Relaxed surfaces of YOF (P4/nmm)

Miller indices refer to the conventional cell with roughly a = 3.8 Å, c = 5.4 Å. A slab's termination, or an adsorbate's site, needn't be the most stable one. Unless it was free, the lattice is the bulk crystal's, which may come from another functional.

A (101) slab (10 F, 10 O and 10 Y atoms), relaxed in r2SCAN+rVV10:
30
Lattice="3.822 0 0 0 6.6405 0 0 0 29.3646" pbc="T T F"
O 2.867 3.933 7.639
F 0.956 0.495 7.703
Y 0.956 4.805 8.349
Y 2.867 1.864 8.555
O 0.956 2.786 9.222
F 2.867 6.104 9.283
O 2.867 1.71 10.772
F 0.956 4.99 10.758
Y 0.956 2.635 11.447
Y 2.867 6.294 11.664
O 0.956 0.585 12.328
F 2.867 3.918 12.345
F 0.956 2.805 13.899
O 2.867 6.136 13.903
Y 0.956 0.429 14.562
Y 2.867 4.094 14.802
F 2.867 1.718 15.465
O 0.956 5.027 15.462
F 0.956 0.604 17.019
O 2.867 3.938 17.037
Y 0.956 4.869 17.701
Y 2.867 1.888 17.918
O 0.956 2.812 18.592
F 2.867 6.173 18.606
O 2.867 1.737 20.143
F 0.956 5.059 20.081
Y 0.956 2.659 20.81
Y 2.867 6.358 21.016
O 0.956 0.589 21.725
F 2.867 4.028 21.662

A (001) slab (6 F, 6 O and 6 Y atoms), relaxed in r2SCAN+rVV10:
18
Lattice="3.822 0 0 0 3.822 0 0 0 31.5908" pbc="T T F"
F 2.867 0.956 7.892
Y 0.956 0.956 9.18
O 0.956 2.867 10.182
O 2.867 0.956 10.5
Y 2.867 2.867 11.508
F 0.956 2.867 12.966
F 2.867 0.956 13.177
Y 0.956 0.956 14.642
O 0.956 2.867 15.73
O 2.867 0.956 15.861
Y 2.867 2.867 16.949
F 0.956 2.867 18.414
F 2.867 0.956 18.624
Y 0.956 0.956 20.083
O 0.956 2.867 21.091
O 2.867 0.956 21.409
Y 2.867 2.867 22.41
F 0.956 2.867 23.699

A (201) slab (12 F, 12 O and 12 Y atoms), relaxed in r2SCAN+rVV10:
36
Lattice="3.822 0 0 0 11.5134 0 0 0 26.1158" pbc="T T F"
O 2.867 11.091 7.718
Y 0.956 0.592 8.243
F 2.867 2.092 8.565
F 0.956 7.974 8.626
Y 2.867 9.42 9.195
O 2.867 5.019 9.344
O 0.956 10.496 9.593
Y 0.956 5.974 9.856
F 0.956 1.58 10.347
F 2.867 7.43 10.486
Y 2.867 3.193 10.633
O 0.956 4.197 11.125
O 2.867 9.928 11.362
Y 0.956 10.999 11.786
F 2.867 0.96 12.147
F 0.956 6.718 12.152
Y 2.867 8.219 12.782
O 2.867 3.557 12.918
O 0.956 9.273 13.198
Y 0.956 4.61 13.334
F 0.956 0.356 13.969
F 2.867 6.111 13.964
Y 2.867 1.83 14.33
O 0.956 2.902 14.753
O 2.867 8.632 14.991
Y 0.956 9.636 15.483
F 0.956 5.4 15.629
F 2.867 11.249 15.769
Y 2.867 6.855 16.26
O 2.867 2.333 16.523
O 0.956 7.811 16.771
Y 0.956 3.41 16.921
F 2.867 4.855 17.489
F 0.956 10.738 17.551
Y 2.867 0.724 17.873
O 0.956 1.739 18.397

A (103) slab (14 F, 14 O and 14 Y atoms), relaxed in r2SCAN+rVV10 with the first 20 atoms held:
42
Lattice="3.822 0 0 0 12.6869 0 0 0 29.2052" pbc="T T F"
Y 0.956 11.186 11.963
Y 2.867 5.019 12.335
F 0.956 0.896 12.558
O 2.867 7.239 12.558
O 0.956 5.512 13.376
F 2.867 11.856 13.376
Y 0.956 7.732 13.599
Y 2.867 1.565 13.971
O 2.867 3.785 14.194
F 0.956 10.128 14.194
O 0.956 2.058 15.012
F 2.867 8.401 15.012
Y 0.956 4.278 15.234
Y 2.867 10.798 15.607
O 2.867 0.331 15.83
F 0.956 6.674 15.83
F 2.867 4.947 16.647
O 0.956 11.291 16.647
Y 0.956 0.824 16.87
Y 2.867 7.343 17.243
F 0.956 11.631 7.848
Y 2.867 12.191 9.041
O 2.867 1.675 9.315
F 0.956 7.759 9.611
O 0.956 12.568 10.243
Y 0.956 2.02 10.385
Y 2.867 8.505 10.712
O 2.867 10.678 10.745
F 0.956 4.357 10.934
F 2.867 2.645 11.817
O 0.956 9.03 11.843
F 0.956 3.198 17.388
O 2.867 9.5 17.362
F 2.867 1.486 18.271
O 0.956 7.852 18.46
Y 0.956 10.025 18.493
Y 2.867 3.823 18.82
O 2.867 5.961 18.962
F 2.867 10.77 19.594
O 0.956 4.168 19.89
Y 0.956 6.338 20.164
F 2.867 6.899 21.357

A (101) slab (14 F, 14 O and 14 Y atoms), relaxed in r2SCAN+rVV10 with the first 12 atoms held:
42
Lattice="3.822 0 0 0 6.6405 0 0 0 35.6156" pbc="T T F"
Y 2.867 4.09 14.801
F 2.867 1.711 15.464
O 0.956 5.032 15.464
F 0.956 0.611 17.026
O 2.867 3.932 17.026
Y 0.956 4.873 17.689
Y 2.867 1.89 17.926
O 0.956 2.832 18.589
F 2.867 6.152 18.589
O 2.867 1.732 20.152
F 0.956 5.052 20.152
Y 0.956 2.674 20.815
O 2.867 3.927 7.638
F 0.956 0.486 7.7
Y 0.956 4.797 8.348
Y 2.867 1.858 8.554
O 0.956 2.779 9.222
F 2.867 6.099 9.283
O 2.867 1.707 10.771
F 0.956 4.986 10.757
Y 0.956 2.631 11.446
Y 2.867 6.291 11.664
O 0.956 0.583 12.328
F 2.867 3.915 12.343
F 0.956 2.808 13.899
O 2.867 6.132 13.901
Y 0.956 0.43 14.562
Y 2.867 6.333 21.054
O 0.956 0.631 21.714
F 2.867 3.955 21.717
F 0.956 2.848 23.273
O 2.867 6.18 23.287
Y 0.956 0.473 23.951
Y 2.867 4.132 24.17
O 0.956 5.057 24.845
F 2.867 1.777 24.859
F 0.956 0.665 26.333
O 2.867 3.984 26.394
Y 0.956 4.906 27.062
Y 2.867 1.966 27.267
F 2.867 6.277 27.915
O 0.956 2.837 27.977
